Relaxed point defects in Zr6O (P-31m)

Each is one defect in a periodic cell, named by the atoms that it adds and removes. Nearby atoms may have rearranged, and its site needn't be the most stable one. Unless it was free, the lattice is the bulk crystal's, which may come from another functional.

One interstitial He atom (HeO8Zr48), relaxed in r2SCAN with the lattice free:
57
Lattice="-0.0001 0.0001 10.3805 5.6617 9.8061 0.0001 -11.323 -0.0002 0.0001" pbc="T T T"
O -8.495 4.889 0.014
O -2.817 4.883 0.014
O -5.651 9.803 0.015
O 0.007 9.794 0.02
Zr -9.441 0.015 1.326
Zr -6.579 1.61 1.337
Zr -0.928 1.606 1.339
Zr -9.419 3.272 1.339
Zr -3.737 3.253 1.326
Zr -6.623 4.874 1.3
Zr -0.955 4.891 1.339
Zr -3.741 6.512 1.3
Zr 1.876 6.501 1.326
Zr -0.936 8.182 1.337
Zr 4.723 8.189 1.3
Zr 1.875 9.782 1.337
Zr -7.521 0.005 3.893
Zr -10.372 1.625 3.896
Zr -4.707 1.595 3.893
Zr -7.555 3.277 3.895
Zr -1.879 3.255 3.896
Zr -4.638 4.775 3.892
Zr 0.948 4.89 3.896
Zr -1.891 6.503 3.895
Zr 3.645 6.521 3.892
Zr 0.925 8.17 3.893
Zr -4.647 8.28 3.892
Zr 3.806 9.795 3.895
He -5.654 6.525 3.963
O -11.319 0.002 5.224
O -8.496 4.881 5.224
O -2.81 4.886 5.224
O 0.007 9.794 5.217
Zr -6.587 1.608 6.526
Zr -0.923 1.612 6.533
Zr -9.427 3.273 6.533
Zr -3.751 3.264 6.539
Zr -6.629 4.883 6.549
Zr -0.953 4.884 6.533
Zr -3.746 6.502 6.549
Zr 1.893 6.507 6.539
Zr -6.589 8.189 6.549
Zr -0.93 8.176 6.526
Zr -3.783 9.804 6.539
Zr 1.876 9.792 6.526
Zr -1.864 0.003 9.084
Zr -10.387 1.614 9.086
Zr -4.725 1.604 9.085
Zr -7.563 3.263 9.084
Zr -1.88 3.273 9.086
Zr -4.691 4.89 9.092
Zr 0.965 4.883 9.086
Zr -7.552 6.508 9.093
Zr -1.876 6.504 9.084
Zr -4.72 8.177 9.092
Zr 0.942 8.181 9.085
Zr -1.858 9.79 9.085

One interstitial H atom (HO12Zr72), relaxed in r2SCAN with the lattice free:
85
Lattice="5.654 -9.7853 -5.1864 -11.3013 0.0038 -5.1864 5.6506 9.7871 -5.1934" pbc="T T T"
Zr 1.879 0.005 -14.256
Zr -0.932 1.628 -14.256
Zr -0.928 -1.611 -14.214
Zr -1.889 -3.276 -11.684
Zr 0.94 -1.613 -11.686
Zr -1.863 0.006 -11.686
Zr 3.791 0.005 -11.698
Zr 0.936 1.618 -11.696
Zr -1.888 3.284 -11.698
O -2.821 -4.891 -10.374
O -5.645 0.009 -10.378
O 0.005 0.005 -10.378
O 5.653 0.009 -10.379
O -2.815 4.898 -10.379
Zr -0.925 -8.162 -9.064
Zr -3.752 -6.502 -9.06
Zr 1.899 -6.501 -9.062
Zr -6.603 -4.885 -9.064
Zr -0.951 -4.892 -9.064
Zr 4.7 -4.885 -9.066
Zr -3.757 -3.272 -9.064
Zr 1.899 -3.274 -9.063
Zr 7.548 -3.271 -9.062
Zr -6.576 -1.608 -9.062
Zr -0.928 -1.611 -9.067
Zr 4.722 -1.61 -9.066
Zr -3.782 0.006 -9.063
Zr 1.872 0.009 -9.066
Zr 7.514 0.011 -9.06
Zr -6.578 1.626 -9.066
Zr -0.925 1.624 -9.066
Zr 4.721 1.625 -9.065
Zr -3.752 3.282 -9.066
Zr 1.898 3.284 -9.067
Zr 7.549 3.284 -9.07
Zr -6.603 4.9 -9.062
Zr -0.95 4.899 -9.065
Zr 4.696 4.897 -9.071
Zr -3.745 6.511 -9.06
Zr 1.896 6.513 -9.071
Zr -0.927 8.178 -9.07
Zr 0.926 -8.156 -6.497
Zr -1.889 -6.507 -6.503
Zr 3.765 -6.489 -6.51
Zr -4.688 -4.892 -6.503
Zr 0.962 -4.88 -6.502
Zr 6.615 -4.892 -6.504
Zr -7.523 -3.278 -6.497
Zr -1.892 -3.282 -6.509
Zr 3.768 -3.27 -6.503
Zr -4.704 -1.609 -6.502
Zr 0.946 -1.611 -6.509
Zr 6.59 -1.612 -6.504
Zr -7.498 0.014 -6.51
Zr -1.865 0.012 -6.509
Zr 3.795 0.005 -6.509
Zr -4.712 1.626 -6.503
Zr 0.938 1.621 -6.51
Zr 6.589 1.623 -6.505
Zr -7.541 3.281 -6.504
Zr -1.89 3.287 -6.509
Zr 3.762 3.274 -6.505
Zr -4.688 4.899 -6.504
Zr 0.958 4.893 -6.505
Zr 6.617 4.897 -6.502
Zr -1.885 6.516 -6.505
Zr 3.744 6.481 -6.493
Zr 0.935 8.177 -6.502
O -2.82 -4.889 -5.191
O 2.83 -4.885 -5.189
O -5.642 0.007 -5.189
O 0.008 0.01 -5.198
O -2.821 4.899 -5.191
O 2.826 4.89 -5.192
O 5.645 9.774 -5.192
Zr 1.904 -3.271 -3.872
Zr -0.921 -1.599 -3.921
Zr -3.781 0.012 -3.872
Zr 1.879 0.005 -3.882
Zr -0.932 1.628 -3.882
Zr 1.899 3.285 -3.875
H -0.934 -1.621 -1.877
Zr 0.996 -1.611 -1.285
Zr -1.89 0.056 -1.285
Zr 0.935 1.617 -1.322

One interstitial N atom (NO12Zr72), relaxed in r2SCAN with the lattice free:
85
Lattice="5.6512 -9.7881 -5.1851 -11.3023 0 -5.1851 5.6512 9.7881 -5.1851" pbc="T T T"
Zr -0.926 -1.614 -14.252
Zr 1.879 0.004 -14.249
Zr -0.922 1.614 -14.248
Zr -1.886 -3.275 -11.69
Zr 0.944 -1.613 -11.69
Zr -1.859 0.002 -11.687
Zr 3.794 0.001 -11.689
Zr 0.941 1.616 -11.693
Zr -1.876 3.278 -11.691
O -2.815 -4.892 -10.376
O 0.009 0 -10.376
O 5.664 0.004 -10.376
O -2.821 4.886 -10.377
Zr -0.924 -8.17 -9.064
Zr -3.748 -6.507 -9.06
Zr 1.901 -6.511 -9.066
Zr -6.597 -4.899 -9.062
Zr -0.951 -4.895 -9.063
Zr 4.699 -4.892 -9.06
Zr -3.751 -3.275 -9.066
Zr 1.904 -3.275 -9.063
Zr 7.548 -3.274 -9.064
Zr -6.577 -1.612 -9.063
Zr -0.927 -1.613 -9.063
Zr 4.727 -1.614 -9.064
Zr -3.776 0.001 -9.064
Zr 1.877 0.002 -9.066
Zr 7.526 0 -9.058
Zr -6.574 1.618 -9.058
Zr -0.924 1.616 -9.06
Zr 4.73 1.618 -9.063
Zr -3.75 3.275 -9.064
Zr 1.893 3.278 -9.062
Zr 7.561 3.266 -9.066
Zr -6.601 4.894 -9.067
Zr -0.955 4.896 -9.063
Zr 4.695 4.953 -9.063
Zr -3.749 6.513 -9.067
Zr 1.885 6.511 -9.066
Zr -0.926 8.174 -9.058
Zr 0.941 -8.17 -6.509
Zr -1.884 -6.513 -6.504
Zr 3.765 -6.505 -6.505
Zr -4.679 -4.892 -6.505
Zr 0.968 -4.894 -6.5
Zr 6.622 -4.892 -6.508
Zr -7.519 -3.277 -6.501
Zr -1.885 -3.275 -6.5
Zr 3.772 -3.274 -6.504
Zr -4.708 -1.614 -6.509
Zr 0.944 -1.614 -6.5
Zr 6.593 -1.614 -6.504
Zr -7.507 -0.001 -6.505
Zr -1.861 0.004 -6.504
Zr 3.794 0 -6.509
Zr -4.71 1.618 -6.504
Zr 0.94 1.614 -6.505
Zr 6.59 1.618 -6.505
Zr -7.534 3.278 -6.502
Zr -1.885 3.281 -6.508
Zr 3.759 3.266 -6.501
Zr -4.683 4.893 -6.505
Zr 0.963 4.889 -6.506
Zr 6.625 4.953 -6.505
Zr -1.882 6.513 -6.502
Zr 3.814 6.478 -6.505
Zr 0.943 8.176 -6.505
O -2.813 -4.902 -5.191
O 2.841 -4.884 -5.191
O -11.283 0.003 -5.192
O -5.642 -0.003 -5.191
O -0.002 0.003 -5.191
O 5.656 0.004 -5.191
O -2.818 4.896 -5.191
O 2.828 4.904 -5.192
Zr 1.855 -3.31 -3.878
Zr -0.872 -1.638 -3.878
Zr -3.778 -0.001 -3.878
Zr 1.883 0.016 -3.881
Zr -0.921 1.625 -3.877
Zr 1.904 3.283 -3.877
N 0.009 -3.261 -2.599
Zr 0.889 -1.638 -1.32
Zr -1.865 0.016 -1.316
Zr 0.939 1.625 -1.321

One interstitial C atom (CO12Zr72), relaxed in r2SCAN with the lattice free:
85
Lattice="5.6548 -9.7945 -5.1898 -11.3097 0 -5.1898 5.6548 9.7945 -5.1898" pbc="T T T"
Zr -0.925 -1.61 -14.257
Zr 1.882 0.012 -14.26
Zr -0.92 1.62 -14.254
Zr -1.888 -3.278 -11.698
Zr 0.944 -1.614 -11.698
Zr -1.863 0.004 -11.693
Zr 3.797 0 -11.698
Zr 0.939 1.616 -11.707
Zr -1.877 3.282 -11.702
O -5.639 -9.782 -10.375
O -2.818 -4.895 -10.386
O 0.009 0.001 -10.386
O 5.667 0.003 -10.386
O -2.813 4.888 -10.375
Zr -0.923 -8.176 -9.073
Zr -3.751 -6.509 -9.065
Zr 1.903 -6.518 -9.078
Zr -6.602 -4.903 -9.069
Zr -0.952 -4.898 -9.073
Zr 4.699 -4.897 -9.065
Zr -3.757 -3.276 -9.078
Zr 1.905 -3.278 -9.073
Zr 7.546 -3.279 -9.07
Zr -6.58 -1.61 -9.068
Zr -0.927 -1.614 -9.073
Zr 4.73 -1.614 -9.073
Zr -3.78 0 -9.073
Zr 1.88 0.004 -9.078
Zr 7.528 -0.003 -9.064
Zr -6.574 1.619 -9.064
Zr -0.922 1.616 -9.065
Zr 4.735 1.616 -9.068
Zr -3.746 3.272 -9.07
Zr 1.894 3.282 -9.069
Zr 7.575 3.26 -9.086
Zr -6.611 4.896 -9.067
Zr -0.952 4.894 -9.064
Zr 4.698 4.942 -9.09
Zr -3.748 6.513 -9.067
Zr 1.875 6.512 -9.086
Zr -0.928 8.184 -9.064
Zr 0.937 -8.176 -6.517
Zr -1.891 -6.523 -6.511
Zr 3.773 -6.51 -6.518
Zr -4.685 -4.9 -6.518
Zr 0.974 -4.898 -6.514
Zr 6.628 -4.897 -6.517
Zr -7.512 -3.283 -6.496
Zr -1.89 -3.281 -6.514
Zr 3.782 -3.279 -6.511
Zr -4.709 -1.611 -6.517
Zr 0.942 -1.61 -6.514
Zr 6.598 -1.614 -6.509
Zr -7.509 -0.001 -6.513
Zr -1.864 0.012 -6.511
Zr 3.799 -0.003 -6.517
Zr -4.714 1.618 -6.509
Zr 0.938 1.62 -6.518
Zr 6.593 1.616 -6.513
Zr -7.54 3.277 -6.503
Zr -1.886 3.286 -6.517
Zr 3.752 3.26 -6.496
Zr -4.685 4.896 -6.508
Zr 0.965 4.891 -6.512
Zr 6.629 4.942 -6.491
Zr -1.881 6.518 -6.503
Zr 3.805 6.49 -6.491
Zr 0.942 8.184 -6.513
O -2.824 -4.907 -5.207
O 2.849 -4.895 -5.207
O -5.646 -0.002 -5.196
O 0.002 0.012 -5.207
O 5.661 0.003 -5.196
O -2.819 4.899 -5.196
O 2.824 4.899 -5.185
Zr 1.868 -3.305 -3.9
Zr -0.884 -1.633 -3.9
Zr -3.783 -0.001 -3.878
Zr 1.886 0.028 -3.896
Zr -0.92 1.626 -3.88
Zr 1.899 3.285 -3.874
C 0.009 -3.263 -2.601
Zr 0.902 -1.633 -1.302
Zr -1.869 0.028 -1.306
Zr 0.938 1.626 -1.322

One interstitial B atom (BO12Zr72), relaxed in r2SCAN with the lattice free:
85
Lattice="5.6583 -9.8004 -5.1944 -11.3166 0 -5.1944 5.6583 9.8004 -5.1944" pbc="T T T"
Zr -0.925 -1.609 -14.251
Zr 1.881 -0.007 -14.269
Zr -0.91 1.627 -14.254
Zr -1.884 -3.307 -11.694
Zr 0.958 -1.62 -11.695
Zr -1.862 0.005 -11.694
Zr 3.777 -0.007 -11.715
Zr 0.94 1.604 -11.713
Zr -1.902 3.279 -11.714
O -2.822 -4.915 -10.387
O -0.001 -0.004 -10.387
O 5.658 -0.011 -10.395
O -2.833 4.891 -10.395
Zr -0.939 -8.196 -9.077
Zr -3.757 -6.53 -9.073
Zr 1.902 -6.522 -9.076
Zr -6.616 -4.91 -9.084
Zr -0.955 -4.916 -9.074
Zr 4.694 -4.907 -9.078
Zr -3.764 -3.297 -9.075
Zr 1.892 -3.292 -9.084
Zr 7.567 -3.312 -9.056
Zr -6.599 -1.632 -9.074
Zr -0.93 -1.629 -9.075
Zr 4.694 -1.619 -9.059
Zr -3.792 -0.009 -9.075
Zr 1.865 -0.006 -9.073
Zr 7.504 -0.014 -9.056
Zr -6.595 1.601 -9.073
Zr -0.933 1.613 -9.074
Zr 4.714 1.615 -9.075
Zr -3.763 3.267 -9.084
Zr 1.9 3.267 -9.077
Zr 7.559 3.272 -9.078
Zr -6.613 4.858 -9.059
Zr -0.971 4.89 -9.076
Zr 4.701 4.864 -9.095
Zr -3.765 6.501 -9.078
Zr 1.884 6.493 -9.096
Zr -0.958 8.18 -9.095
Zr 0.91 -8.173 -6.536
Zr -1.901 -6.53 -6.523
Zr 3.758 -6.528 -6.518
Zr -4.703 -4.916 -6.522
Zr 0.958 -4.91 -6.512
Zr 6.615 -4.937 -6.501
Zr -7.55 -3.292 -6.512
Zr -1.894 -3.297 -6.521
Zr 3.76 -3.304 -6.519
Zr -4.728 -1.629 -6.521
Zr 0.941 -1.632 -6.522
Zr 6.576 -1.633 -6.499
Zr -7.523 -0.006 -6.523
Zr -1.866 -0.009 -6.521
Zr 3.789 -0.006 -6.519
Zr -4.725 1.613 -6.522
Zr 0.937 1.601 -6.523
Zr 6.573 1.622 -6.501
Zr -7.558 3.267 -6.519
Zr -1.895 3.267 -6.512
Zr 3.766 3.257 -6.52
Zr -4.687 4.89 -6.519
Zr 0.955 4.858 -6.536
Zr 6.623 4.893 -6.518
Zr -1.893 6.501 -6.518
Zr 3.75 6.488 -6.539
Zr 0.925 8.192 -6.539
O -2.836 -4.915 -5.208
O 2.829 -4.916 -5.201
O -5.657 -0.004 -5.208
O 0.006 -0.016 -5.208
O 5.652 -0.016 -5.193
O -2.825 4.891 -5.201
O 2.829 4.888 -5.201
B 2.829 8.155 -5.201
O 5.659 9.789 -5.201
Zr 1.899 -3.304 -3.882
Zr -0.917 -1.633 -3.902
Zr -3.796 0.005 -3.902
Zr 1.869 -0.006 -3.882
Zr -0.914 1.622 -3.9
Zr 1.893 3.257 -3.881
Zr 0.964 -1.619 -1.342
Zr -1.845 -0.014 -1.345
Zr 0.945 1.615 -1.326
